Relaxed structures from a DFT study of these cases:
- tetrakis(tert-butoxo)hafnium adsorbed on a full inhibitor layer of (dimethylamino)trimethylsilane (bound by SiMe3(NMe2) → SiC5H14N* + ½ H2; 1.9 per nm²) on bare Ru(0001)
- the reaction Hf(OtBu)4 → C16H35HfO4* + H* (by C-H scission; Hf(OtBu)4 = tetrakis(tert-butoxo)hafnium) at a full inhibitor layer of (dimethylamino)trimethylsilane (bound by SiMe3(NMe2) → SiC5H14N* + ½ H2; 1.9 per nm²) on bare Ru(0001)
- the reaction [C5H14NSi]* + Hf(OtBu)4 → OtBu* + [C5H14NSi]Hf(OtBu)3* (Hf(OtBu)4 = tetrakis(tert-butoxo)hafnium) at a full inhibitor layer of (dimethylamino)trimethylsilane (bound by SiMe3(NMe2) → SiC5H14N* + ½ H2; 1.9 per nm²) on bare Ru(0001)
- the reaction Hf(OtBu)4 → Hf(OtBu)3* + OtBu* (Hf(OtBu)4 = tetrakis(tert-butoxo)hafnium) at a full inhibitor layer of (dimethylamino)trimethylsilane (bound by SiMe3(NMe2) → SiC5H14N* + ½ H2; 1.9 per nm²) on bare Ru(0001)
- tetrakis(tert-butoxo)hafnium adsorbed on a full inhibitor layer of (dimethylamino)trimethylsilane (bound by SiMe3(NMe2) → SiC5H14N* + ½ H2; 1.9 per nm²), less one molecule per cell, on bare Ru(0001)
- the reaction Hf(OtBu)4 → C16H35HfO4* + H* (by C-H scission; Hf(OtBu)4 = tetrakis(tert-butoxo)hafnium) at a full inhibitor layer of (dimethylamino)trimethylsilane (bound by SiMe3(NMe2) → SiC5H14N* + ½ H2; 1.9 per nm²), less one molecule per cell, on bare Ru(0001)
- the reaction Hf(OtBu)4 → Hf(OtBu)3* + OtBu* (Hf(OtBu)4 = tetrakis(tert-butoxo)hafnium) at a full inhibitor layer of (dimethylamino)trimethylsilane (bound by SiMe3(NMe2) → SiC5H14N* + ½ H2; 1.9 per nm²), less one molecule per cell, on bare Ru(0001)
- the reaction [C5H14NSi]* + Hf(OtBu)4 → OtBu* + [C5H14NSi]Hf(OtBu)3* (Hf(OtBu)4 = tetrakis(tert-butoxo)hafnium) at a full inhibitor layer of (dimethylamino)trimethylsilane (bound by SiMe3(NMe2) → SiC5H14N* + ½ H2; 1.9 per nm²), less one molecule per cell, on bare Ru(0001)

They can include metastable forms and reference structures, such as a clean host or a free molecule. Learned potentials proposed many of the starting structures, and made any amorphous part.

A slab (C10H28N2Ru100Si2), relaxed in r2SCAN+rVV10 with the first 50 atoms held:
142
Lattice="13.485 0 0 -6.7425 11.6784 0 0 0 25" pbc="T T F"
Ru 0 1.557 6
Ru 2.697 1.557 6
Ru 5.394 1.557 6
Ru 8.091 1.557 6
Ru 10.788 1.557 6
Ru -1.349 3.893 6
Ru 1.348 3.893 6
Ru 4.045 3.893 6
Ru 6.742 3.893 6
Ru 9.439 3.893 6
Ru -2.697 6.229 6
Ru 0 6.229 6
Ru 2.697 6.229 6
Ru 5.394 6.229 6
Ru 8.091 6.229 6
Ru -4.046 8.564 6
Ru -1.349 8.564 6
Ru 1.348 8.564 6
Ru 4.045 8.564 6
Ru 6.742 8.564 6
Ru -5.394 10.9 6
Ru -2.697 10.9 6
Ru 0 10.9 6
Ru 2.697 10.9 6
Ru 5.394 10.9 6
Ru 1.348 0.779 8.126
Ru 4.045 0.779 8.126
Ru 6.742 0.779 8.126
Ru 9.439 0.779 8.126
Ru 12.136 0.779 8.126
Ru 0 3.114 8.126
Ru 2.697 3.114 8.126
Ru 5.394 3.114 8.126
Ru 8.091 3.114 8.126
Ru 10.788 3.114 8.126
Ru -1.349 5.45 8.126
Ru 1.348 5.45 8.126
Ru 4.045 5.45 8.126
Ru 6.742 5.45 8.126
Ru 9.439 5.45 8.126
Ru -2.697 7.786 8.126
Ru 0 7.786 8.126
Ru 2.697 7.786 8.126
Ru 5.394 7.786 8.126
Ru 8.091 7.786 8.126
Ru -4.046 10.121 8.126
Ru -1.349 10.121 8.126
Ru 1.348 10.121 8.126
Ru 4.045 10.121 8.126
Ru 6.742 10.121 8.126
Ru 2.694 1.565 10.24
Ru 5.396 1.568 10.245
Ru 8.095 1.559 10.245
Ru 6.741 3.893 10.247
Ru -0.002 6.227 10.249
Ru -1.346 8.559 10.226
Ru 4.046 8.566 10.248
Ru -2.698 10.888 10.249
Ru 0.008 10.888 10.249
Ru 5.385 10.891 10.245
Ru 0.006 1.569 10.252
Ru 10.776 1.561 10.252
Ru -1.341 3.888 10.26
Ru 1.347 3.887 10.263
Ru 4.045 3.894 10.256
Ru 9.437 3.897 10.261
Ru -2.699 6.226 10.252
Ru 2.696 6.228 10.257
Ru 5.394 6.231 10.252
Ru 8.092 6.23 10.251
Ru -4.05 8.565 10.251
Ru 1.341 8.571 10.26
Ru 6.741 8.558 10.259
Ru -5.385 10.909 10.257
Ru 2.688 10.895 10.258
Ru 12.126 0.748 12.294
Ru 1.299 0.761 12.336
Ru 4.04 0.767 12.3
Ru 6.72 0.798 12.299
Ru 9.442 0.802 12.295
Ru 2.722 3.121 12.295
Ru 8.098 3.126 12.303
Ru 10.749 3.124 12.298
Ru 5.382 3.154 12.301
Ru 4.047 5.449 12.306
Ru 6.742 5.442 12.305
Ru -1.361 5.481 12.291
Ru 1.355 5.47 12.295
Ru 9.44 5.457 12.304
Ru -2.704 7.786 12.298
Ru -0.019 7.761 12.29
Ru 2.711 7.767 12.295
Ru 5.387 7.777 12.307
Ru 8.098 7.781 12.305
Ru -4.044 10.081 12.301
Ru 4.043 10.092 12.287
Ru 6.76 10.111 12.319
Ru -1.354 10.166 12.331
Ru 0.01 3.146 12.407
Ru 1.374 10.095 12.414
C 0.05 0.229 14.036
C -1.18 11.516 14.025
H 12.397 0.447 14.156
H 6.336 0.693 14.169
H 4.645 0.29 14.462
H 6.872 10.883 14.471
N -0.002 3.113 14.724
N 1.319 10.104 14.73
H 11.422 2.58 14.836
H -1.735 4.321 14.812
H -1.077 7.941 14.838
H 3.208 11.033 14.848
H 8.588 0.487 14.87
H 3.05 2.046 14.94
H 1.868 4.106 14.949
H 0.449 5.165 14.919
H 1.282 7.988 14.935
H 2.895 8.715 14.953
C -1.384 3.359 15.2
C 2.193 11.192 15.229
Si 0.617 1.493 15.29
C 0.834 4.203 15.28
C 1.859 8.842 15.288
Si -0.412 10.339 15.262
C -1.25 8.709 15.598
H -2.332 8.878 15.618
C 2.433 1.562 15.701
H 2.781 0.528 15.794
H -1.427 3.387 16.296
H 2.225 11.201 16.325
H 0.798 4.205 16.379
H 1.85 8.864 16.388
H -0.948 8.321 16.576
H 2.593 2.059 16.663
H 6.745 0.567 16.849
H 12.179 0.922 16.806
C -0.233 1.089 16.917
C -0.389 11.229 16.917
H 0.205 0.166 17.309
H -1.42 11.299 17.279
H -0.085 1.864 17.674
H 0.183 10.69 17.677

A slab (C10H28N2Ru100Si2), relaxed in r2SCAN+rVV10 with the first 50 atoms held:
142
Lattice="13.485 0 0 -6.7425 11.6784 0 0 0 25" pbc="T T F"
Ru 0 1.557 6
Ru 2.697 1.557 6
Ru 5.394 1.557 6
Ru 8.091 1.557 6
Ru 10.788 1.557 6
Ru -1.349 3.893 6
Ru 1.348 3.893 6
Ru 4.045 3.893 6
Ru 6.742 3.893 6
Ru 9.439 3.893 6
Ru -2.697 6.229 6
Ru 0 6.229 6
Ru 2.697 6.229 6
Ru 5.394 6.229 6
Ru 8.091 6.229 6
Ru -4.046 8.564 6
Ru -1.349 8.564 6
Ru 1.348 8.564 6
Ru 4.045 8.564 6
Ru 6.742 8.564 6
Ru -5.394 10.9 6
Ru -2.697 10.9 6
Ru 0 10.9 6
Ru 2.697 10.9 6
Ru 5.394 10.9 6
Ru 1.348 0.779 8.126
Ru 4.045 0.779 8.126
Ru 6.742 0.779 8.126
Ru 9.439 0.779 8.126
Ru 12.136 0.779 8.126
Ru 0 3.114 8.126
Ru 2.697 3.114 8.126
Ru 5.394 3.114 8.126
Ru 8.091 3.114 8.126
Ru 10.788 3.114 8.126
Ru -1.349 5.45 8.126
Ru 1.348 5.45 8.126
Ru 4.045 5.45 8.126
Ru 6.742 5.45 8.126
Ru 9.439 5.45 8.126
Ru -2.697 7.786 8.126
Ru 0 7.786 8.126
Ru 2.697 7.786 8.126
Ru 5.394 7.786 8.126
Ru 8.091 7.786 8.126
Ru -4.046 10.121 8.126
Ru -1.349 10.121 8.126
Ru 1.348 10.121 8.126
Ru 4.045 10.121 8.126
Ru 6.742 10.121 8.126
Ru 2.688 1.576 10.241
Ru 5.397 1.57 10.245
Ru 4.043 3.898 10.244
Ru 6.741 3.893 10.249
Ru 8.09 6.229 10.247
Ru -1.35 8.561 10.225
Ru 4.045 8.566 10.243
Ru -0.004 1.564 10.264
Ru 8.093 1.56 10.251
Ru 10.786 1.558 10.254
Ru -1.351 3.892 10.253
Ru 1.343 3.895 10.257
Ru 9.433 3.896 10.256
Ru -2.702 6.231 10.258
Ru 0.002 6.228 10.255
Ru 2.699 6.23 10.254
Ru 5.395 6.23 10.251
Ru -4.046 8.567 10.251
Ru 1.342 8.572 10.26
Ru 6.741 8.566 10.251
Ru -5.398 10.898 10.254
Ru -2.694 10.886 10.254
Ru 0.01 10.885 10.255
Ru 2.688 10.894 10.255
Ru 5.395 10.901 10.255
Ru 12.119 0.749 12.292
Ru 1.368 0.776 12.323
Ru 4.034 0.776 12.274
Ru 6.725 0.786 12.309
Ru 9.458 0.805 12.292
Ru 8.086 3.126 12.309
Ru 10.738 3.122 12.289
Ru 5.414 3.153 12.297
Ru 4.058 5.445 12.296
Ru 6.737 5.448 12.306
Ru -1.368 5.482 12.292
Ru 1.36 5.483 12.295
Ru 9.433 5.46 12.301
Ru -2.708 7.797 12.299
Ru -0.019 7.764 12.291
Ru 2.713 7.764 12.291
Ru 5.395 7.783 12.302
Ru 8.09 7.79 12.306
Ru -4.064 10.081 12.298
Ru 4.083 10.116 12.287
Ru 6.743 10.11 12.305
Ru -1.345 10.166 12.342
Ru -0.055 3.148 12.39
Ru 2.681 3.095 12.352
Ru 1.396 10.092 12.408
C 2.377 1.915 14.137
C -1.073 11.366 14.117
H 6.382 0.588 14.219
H 1.673 1.009 14.239
H 4.745 0.063 14.585
H 3.308 1.555 14.6
N -0.196 3.169 14.705
H 1.991 5.497 14.718
H -0.719 7.787 14.75
N 1.498 10.093 14.715
H 11.492 2.058 14.752
H 3.31 11.178 14.773
H 8.598 0.512 14.853
H -0.524 1.068 14.859
H -1.912 4.392 14.88
H -0.377 5.28 14.855
H 1.636 7.982 14.9
H 3.19 8.835 14.881
C -0.984 2.008 15.18
C -0.872 4.379 15.224
C 2.157 8.877 15.244
C 2.297 11.247 15.189
Si 1.516 3.083 15.298
Si -0.22 10.202 15.295
C 2.213 4.797 15.533
H 3.305 4.732 15.582
C -0.931 8.499 15.556
H -2.022 8.578 15.608
H -1.069 2.011 16.274
H -0.871 4.391 16.324
H 2.176 8.886 16.344
H 2.367 11.254 16.284
H 1.851 5.23 16.471
H -0.571 8.078 16.5
H 6.834 0.365 16.979
H 1.205 1.271 17.015
C 1.506 2.32 17.017
C -0.212 10.996 16.999
H 2.522 2.37 17.42
H -1.229 10.955 17.401
H 0.859 2.861 17.713
H 0.432 10.466 17.706

A slab (C26H64HfN2O4Ru100Si2), relaxed in r2SCAN+rVV10 with the first 50 atoms held:
199
Lattice="13.485 0 0 -6.7425 11.6784 0 0 0 30" pbc="T T F"
Ru 0 1.557 6
Ru 2.697 1.557 6
Ru 5.394 1.557 6
Ru 8.091 1.557 6
Ru 10.788 1.557 6
Ru -1.349 3.893 6
Ru 1.348 3.893 6
Ru 4.045 3.893 6
Ru 6.742 3.893 6
Ru 9.439 3.893 6
Ru -2.697 6.229 6
Ru 0 6.229 6
Ru 2.697 6.229 6
Ru 5.394 6.229 6
Ru 8.091 6.229 6
Ru -4.046 8.564 6
Ru -1.349 8.564 6
Ru 1.348 8.564 6
Ru 4.045 8.564 6
Ru 6.742 8.564 6
Ru -5.394 10.9 6
Ru -2.697 10.9 6
Ru 0 10.9 6
Ru 2.697 10.9 6
Ru 5.394 10.9 6
Ru 1.348 0.779 8.126
Ru 4.045 0.779 8.126
Ru 6.742 0.779 8.126
Ru 9.439 0.779 8.126
Ru 12.136 0.779 8.126
Ru 0 3.114 8.126
Ru 2.697 3.114 8.126
Ru 5.394 3.114 8.126
Ru 8.091 3.114 8.126
Ru 10.788 3.114 8.126
Ru -1.349 5.45 8.126
Ru 1.348 5.45 8.126
Ru 4.045 5.45 8.126
Ru 6.742 5.45 8.126
Ru 9.439 5.45 8.126
Ru -2.697 7.786 8.126
Ru 0 7.786 8.126
Ru 2.697 7.786 8.126
Ru 5.394 7.786 8.126
Ru 8.091 7.786 8.126
Ru -4.046 10.121 8.126
Ru -1.349 10.121 8.126
Ru 1.348 10.121 8.126
Ru 4.045 10.121 8.126
Ru 6.742 10.121 8.126
Ru 0.002 1.569 10.249
Ru 0.002 6.219 10.248
Ru 8.088 6.242 10.235
Ru -4.046 8.568 10.237
Ru -1.346 8.558 10.234
Ru 4.031 8.57 10.242
Ru -5.398 10.912 10.247
Ru -2.687 10.89 10.247
Ru 2.693 1.563 10.257
Ru 5.395 1.564 10.253
Ru 8.089 1.563 10.252
Ru 10.783 1.557 10.255
Ru -1.338 3.887 10.255
Ru 1.342 3.888 10.264
Ru 4.051 3.902 10.253
Ru 6.736 3.89 10.255
Ru 9.437 3.894 10.259
Ru -2.701 6.227 10.252
Ru 2.694 6.228 10.253
Ru 5.387 6.221 10.25
Ru 1.346 8.571 10.259
Ru 6.751 8.562 10.262
Ru 0.004 10.888 10.254
Ru 2.688 10.892 10.255
Ru 5.386 10.898 10.25
Ru 1.344 0.749 12.328
Ru 12.112 0.749 12.277
Ru 4.052 0.772 12.278
Ru 6.743 0.823 12.279
Ru 9.46 0.798 12.293
Ru 2.731 3.132 12.322
Ru 5.411 3.107 12.3
Ru 8.093 3.092 12.304
Ru 10.761 3.123 12.294
Ru 6.752 5.449 12.331
Ru 9.472 5.432 12.293
Ru -1.37 5.461 12.283
Ru 1.366 5.476 12.287
Ru 4.027 5.456 12.291
Ru -2.668 7.756 12.306
Ru -0.019 7.755 12.301
Ru 2.692 7.753 12.289
Ru 5.353 7.807 12.301
Ru -4.065 10.111 12.297
Ru -1.37 10.149 12.336
Ru 4.064 10.139 12.285
Ru 6.725 10.123 12.286
Ru -0.014 3.111 12.397
Ru 8.053 7.731 12.416
Ru 1.357 10.126 12.387
H -4.04 8.511 13.348
H 7.02 5.613 14.205
C 7.637 6.599 14.214
H 3.099 3.646 14.347
C 1.335 0.433 14.442
H 5.385 8.357 14.362
C -1.579 10.588 14.423
H 0.12 7.338 14.472
H 9.392 0.237 14.635
H 8.613 6.231 14.577
N -0.089 3.073 14.68
H 11.274 3.063 14.708
N 1.4 10.205 14.666
H -1.57 11.662 14.674
H 7.657 0.592 14.793
H 12.024 1.454 14.834
H -0.876 5.025 14.846
H 3.441 9.712 14.844
H -2.529 10.183 14.802
H -6.263 11.496 14.753
H -4.503 11.584 14.782
H 0.898 4.944 14.87
H 2.351 8.311 14.853
H 4.971 6.698 14.96
H 7.661 9.339 14.971
C -1.37 2.501 15.144
C 1.706 11.58 15.099
C -0.016 4.449 15.212
C 5.519 7.616 15.183
C 2.472 9.342 15.2
Si 1.28 2.05 15.312
C 2.858 3.044 15.251
C -0.319 7.86 15.344
Si -0.229 9.723 15.33
H 3.713 2.38 15.414
C 6.991 7.329 15.412
H -1.364 7.54 15.407
C 7.749 8.601 15.77
H -4.674 8.383 15.911
H 9.012 2.388 15.987
H 8.494 4.075 15.967
H 2.852 3.788 16.056
H 5.077 8.086 16.067
H -1.456 2.563 16.237
H 0.217 7.467 16.217
H 1.833 11.63 16.188
H 6.511 1.713 16.262
H 6.089 3.424 16.251
H -0.043 4.453 16.312
H 2.479 9.355 16.3
O 7.069 6.453 16.525
C 8.793 3.251 16.62
H 7.346 9.019 16.697
C 6.39 2.593 16.896
H 3.333 6.182 17.038
C 0.96 1.78 17.149
H 9.708 3.538 17.146
C -0.267 10.208 17.15
H 0.142 1.079 17.333
H -0.363 11.283 17.31
H 1.863 1.342 17.586
H 5.593 2.395 17.617
C 7.686 2.943 17.625
H -3.388 6.985 17.555
H -1.153 9.737 17.587
H 0.752 2.701 17.7
H 0.598 9.852 17.718
C 2.994 6.608 17.985
H 3.169 7.686 17.959
H 8.323 0.907 18.056
H 1.919 6.433 18.083
H 3.867 4.033 18.24
O 7.45 4.104 18.408
Hf 6.944 5.963 18.37
H -4.124 9.23 18.431
C 8.107 1.836 18.585
C -3.07 6.716 18.567
H -3.153 5.632 18.679
H -2.02 6.997 18.684
O 5.134 6.25 18.982
H 9.002 2.142 19.13
C 3.543 4.476 19.184
C 3.755 5.987 19.155
H 7.312 1.645 19.309
H 2.491 4.227 19.341
O 8.184 7.048 19.388
C -3.846 8.935 19.445
C -3.949 7.421 19.601
H -2.828 9.279 19.642
H 4.13 4.03 19.99
H -4.521 9.429 20.146
C 3.315 6.619 20.472
H 3.512 7.692 20.454
H 2.249 6.462 20.645
C -3.559 6.994 21.012
H 9.817 5.913 21.119
H -2.523 7.263 21.23
H 3.87 6.181 21.302
H -4.205 7.48 21.744

A slab (C26H64HfN2O4Ru100Si2), relaxed in r2SCAN+rVV10 with the first 50 atoms held:
199
Lattice="13.485 0 0 -6.7425 11.6784 0 0 0 30" pbc="T T F"
Ru 0 1.557 6
Ru 2.697 1.557 6
Ru 5.394 1.557 6
Ru 8.091 1.557 6
Ru 10.788 1.557 6
Ru -1.349 3.893 6
Ru 1.348 3.893 6
Ru 4.045 3.893 6
Ru 6.742 3.893 6
Ru 9.439 3.893 6
Ru -2.697 6.229 6
Ru 0 6.229 6
Ru 2.697 6.229 6
Ru 5.394 6.229 6
Ru 8.091 6.229 6
Ru -4.046 8.564 6
Ru -1.349 8.564 6
Ru 1.348 8.564 6
Ru 4.045 8.564 6
Ru 6.742 8.564 6
Ru -5.394 10.9 6
Ru -2.697 10.9 6
Ru 0 10.9 6
Ru 2.697 10.9 6
Ru 5.394 10.9 6
Ru 1.348 0.779 8.126
Ru 4.045 0.779 8.126
Ru 6.742 0.779 8.126
Ru 9.439 0.779 8.126
Ru 12.136 0.779 8.126
Ru 0 3.114 8.126
Ru 2.697 3.114 8.126
Ru 5.394 3.114 8.126
Ru 8.091 3.114 8.126
Ru 10.788 3.114 8.126
Ru -1.349 5.45 8.126
Ru 1.348 5.45 8.126
Ru 4.045 5.45 8.126
Ru 6.742 5.45 8.126
Ru 9.439 5.45 8.126
Ru -2.697 7.786 8.126
Ru 0 7.786 8.126
Ru 2.697 7.786 8.126
Ru 5.394 7.786 8.126
Ru 8.091 7.786 8.126
Ru -4.046 10.121 8.126
Ru -1.349 10.121 8.126
Ru 1.348 10.121 8.126
Ru 4.045 10.121 8.126
Ru 6.742 10.121 8.126
Ru 2.696 1.568 10.215
Ru 4.047 3.893 10.244
Ru 0.004 6.214 10.235
Ru 5.387 6.219 10.238
Ru 8.095 6.229 10.24
Ru -4.036 8.569 10.238
Ru -1.347 8.575 10.219
Ru 4.033 8.57 10.249
Ru 6.749 8.567 10.244
Ru -5.4 10.887 10.24
Ru -0.006 1.57 10.259
Ru 5.393 1.558 10.257
Ru 8.089 1.555 10.257
Ru 10.785 1.558 10.253
Ru -1.347 3.887 10.257
Ru 1.345 3.889 10.256
Ru 6.741 3.888 10.256
Ru 9.436 3.892 10.258
Ru -2.702 6.234 10.26
Ru 2.7 6.231 10.251
Ru 1.352 8.572 10.263
Ru -2.694 10.904 10.253
Ru 0.006 10.895 10.255
Ru 2.694 10.896 10.261
Ru 5.389 10.898 10.258
Ru 1.359 0.753 12.301
Ru 4.038 0.778 12.309
Ru 6.731 0.801 12.29
Ru 9.453 0.8 12.298
Ru 12.122 0.755 12.292
Ru 2.704 3.092 12.341
Ru 5.42 3.104 12.301
Ru 8.092 3.095 12.31
Ru 10.751 3.122 12.302
Ru -1.376 5.434 12.283
Ru 4.009 5.424 12.289
Ru 6.751 5.44 12.319
Ru 9.47 5.414 12.297
Ru 1.374 5.464 12.281
Ru -2.673 7.786 12.349
Ru -0.006 7.753 12.294
Ru 2.7 7.756 12.291
Ru 5.396 7.79 12.312
Ru -4.065 10.128 12.302
Ru -1.335 10.095 12.348
Ru 4.066 10.134 12.293
Ru 6.727 10.161 12.297
Ru -0.019 3.148 12.401
Ru 8.009 7.752 12.373
Ru 1.375 10.143 12.404
H -4.136 8.56 13.314
C 2.515 1.726 14.012
C 6.815 7.1 14.035
C -1.116 8.687 14.017
H 5.708 7.467 14.142
H 1.725 0.886 14.17
H 6.666 5.955 14.17
H -0.31 7.849 14.151
H 3.435 1.269 14.441
H -2.014 8.201 14.465
N 0.055 3.196 14.733
N 1.362 10.101 14.73
H 3.264 9.182 14.822
H 5.62 0.528 14.891
H 8.058 0.533 14.929
H -0.531 1.159 14.924
H 11.623 2.325 14.876
H -1.473 4.643 14.931
H 0.168 5.313 14.888
H 2.471 5.328 14.898
H 1.907 8.044 14.85
H 2.931 11.494 14.96
H -4.027 7.378 15.142
H 7.995 9.485 15.069
C 2.252 9.019 15.211
C -0.852 2.149 15.26
Si 1.785 2.921 15.252
C -0.438 4.487 15.264
Si -0.358 9.838 15.271
C 1.894 11.361 15.291
H 8.71 5.811 15.442
H 3.764 4.321 15.504
C 7.309 7.46 15.463
H 6.281 9.357 15.499
H 7.13 2.262 15.594
H 7.014 4.015 15.607
C 2.69 4.516 15.597
C -1.25 11.428 15.647
C 8.691 6.868 15.723
C 7.28 8.963 15.709
H -2.318 11.187 15.684
C 6.791 3.114 16.184
H 5.705 3.039 16.299
H 2.295 9.002 16.307
H -0.882 2.169 16.357
H -0.422 4.493 16.364
O 6.389 6.858 16.374
H 1.878 11.341 16.392
H 5.785 0.142 16.625
H 2.496 4.851 16.62
H 1.348 1.017 16.844
H 9.285 4.063 16.766
H 8.931 6.962 16.788
H 0.077 7.908 16.832
H 7.522 9.156 16.758
C 1.758 2.028 16.907
H 9.347 2.302 16.893
C -0.312 8.924 16.915
H 2.794 1.945 17.253
H -1.337 8.857 17.295
C 8.99 3.212 17.382
C 7.472 3.172 17.546
H 1.207 2.577 17.676
H 2.349 6.919 17.655
H 0.277 9.452 17.672
H 4.203 8.622 17.771
H 7.389 1.05 17.984
O 7.052 4.36 18.2
Hf 6.404 6.171 18.185
C 7.064 1.995 18.424
H 9.473 3.3 18.357
H -3.81 8.646 18.354
H 5.978 1.972 18.543
C 2.3 6.881 18.745
H -3.478 6.212 18.923
O 4.595 6.268 18.891
C 4.104 8.617 18.86
H 2.012 5.872 19.045
H 1.533 7.581 19.082
H 3.385 9.39 19.145
O 7.586 7.286 19.211
C 3.659 7.235 19.339
H 5.072 8.876 19.297
H 7.518 2.091 19.412
C -4.102 8.837 19.389
H -4.804 9.673 19.399
C 9.681 6.405 19.948
C 8.729 7.596 19.989
H -3.212 9.122 19.954
H 9.176 5.51 20.317
H -2.922 6.587 20.564
C 3.614 7.184 20.863
H 3.331 6.184 21.194
H 4.599 7.418 21.272
H 2.893 7.902 21.261
C 8.265 7.868 21.416
H 7.558 8.699 21.427
H 7.768 6.985 21.824
H -4.376 8.12 22.061

A slab (C10H28N2Ru100Si2), relaxed in r2SCAN+rVV10 with the first 50 atoms held:
142
Lattice="13.485 0 0 -6.7425 11.6784 0 0 0 25" pbc="T T F"
Ru 0 1.557 6
Ru 2.697 1.557 6
Ru 5.394 1.557 6
Ru 8.091 1.557 6
Ru 10.788 1.557 6
Ru -1.349 3.893 6
Ru 1.348 3.893 6
Ru 4.045 3.893 6
Ru 6.742 3.893 6
Ru 9.439 3.893 6
Ru -2.697 6.229 6
Ru 0 6.229 6
Ru 2.697 6.229 6
Ru 5.394 6.229 6
Ru 8.091 6.229 6
Ru -4.046 8.564 6
Ru -1.349 8.564 6
Ru 1.348 8.564 6
Ru 4.045 8.564 6
Ru 6.742 8.564 6
Ru -5.394 10.9 6
Ru -2.697 10.9 6
Ru 0 10.9 6
Ru 2.697 10.9 6
Ru 5.394 10.9 6
Ru 1.348 0.779 8.126
Ru 4.045 0.779 8.126
Ru 6.742 0.779 8.126
Ru 9.439 0.779 8.126
Ru 12.136 0.779 8.126
Ru 0 3.114 8.126
Ru 2.697 3.114 8.126
Ru 5.394 3.114 8.126
Ru 8.091 3.114 8.126
Ru 10.788 3.114 8.126
Ru -1.349 5.45 8.126
Ru 1.348 5.45 8.126
Ru 4.045 5.45 8.126
Ru 6.742 5.45 8.126
Ru 9.439 5.45 8.126
Ru -2.697 7.786 8.126
Ru 0 7.786 8.126
Ru 2.697 7.786 8.126
Ru 5.394 7.786 8.126
Ru 8.091 7.786 8.126
Ru -4.046 10.121 8.126
Ru -1.349 10.121 8.126
Ru 1.348 10.121 8.126
Ru 4.045 10.121 8.126
Ru 6.742 10.121 8.126
Ru 2.696 1.568 10.219
Ru 4.045 3.894 10.244
Ru 0.004 6.218 10.242
Ru 8.088 6.225 10.246
Ru -1.35 8.578 10.22
Ru 4.045 8.565 10.248
Ru -5.4 10.891 10.246
Ru -0.005 1.564 10.26
Ru 5.396 1.557 10.255
Ru 8.087 1.555 10.252
Ru 10.786 1.558 10.256
Ru -1.349 3.889 10.259
Ru 1.348 3.893 10.254
Ru 6.743 3.896 10.251
Ru 9.439 3.894 10.255
Ru -2.699 6.233 10.265
Ru 2.699 6.23 10.251
Ru 5.398 6.225 10.253
Ru -4.045 8.562 10.26
Ru 1.354 8.574 10.263
Ru 6.743 8.562 10.255
Ru -2.693 10.904 10.253
Ru 0.007 10.896 10.253
Ru 2.694 10.894 10.257
Ru 5.393 10.897 10.257
Ru 1.36 0.758 12.303
Ru 4.045 0.79 12.314
Ru 6.729 0.801 12.289
Ru 9.451 0.799 12.296
Ru 12.12 0.752 12.29
Ru 2.698 3.09 12.337
Ru 5.432 3.124 12.299
Ru 8.089 3.109 12.307
Ru 10.751 3.12 12.298
Ru -1.368 5.432 12.289
Ru 4.054 5.448 12.298
Ru 6.739 5.448 12.308
Ru 9.432 5.446 12.3
Ru 1.37 5.467 12.282
Ru -2.7 7.8 12.334
Ru -0.005 7.761 12.301
Ru 2.721 7.752 12.293
Ru 5.402 7.78 12.3
Ru 8.086 7.785 12.305
Ru -4.072 10.099 12.29
Ru -1.339 10.101 12.345
Ru 4.082 10.12 12.296
Ru 6.745 10.102 12.305
Ru -0.016 3.145 12.396
Ru 1.371 10.145 12.402
C 2.518 1.732 14.016
C -1.164 8.718 14.014
H -0.386 7.852 14.146
H 1.74 0.878 14.167
H 3.441 1.286 14.45
H -2.088 8.264 14.448
N 0.03 3.169 14.713
N 1.352 10.128 14.715
H 11.606 2.273 14.833
H 2.485 5.294 14.837
H 1.937 8.084 14.835
H 3.272 9.248 14.8
H 5.638 0.546 14.93
H 8.001 0.566 14.928
H -0.533 1.123 14.885
H -1.518 4.598 14.893
H 0.118 5.285 14.887
H 2.891 11.559 14.907
C -0.869 2.107 15.224
C -0.488 4.451 15.244
C 2.266 9.065 15.194
Si 1.756 2.912 15.253
Si -0.363 9.846 15.273
C 1.866 11.405 15.265
C 2.616 4.527 15.607
H 3.692 4.332 15.663
C -1.215 11.449 15.692
H -2.284 11.237 15.792
H -0.909 2.118 16.32
H -0.495 4.448 16.344
H 2.317 9.047 16.29
H 1.882 11.381 16.365
H 2.293 4.928 16.573
H 5.889 0.157 16.651
H 1.312 1.005 16.835
H 0.122 7.888 16.778
C 1.712 2.019 16.906
C -0.286 8.895 16.893
H 2.741 1.942 17.272
H -1.306 8.794 17.277
H 1.14 2.561 17.664
H 0.298 9.413 17.659
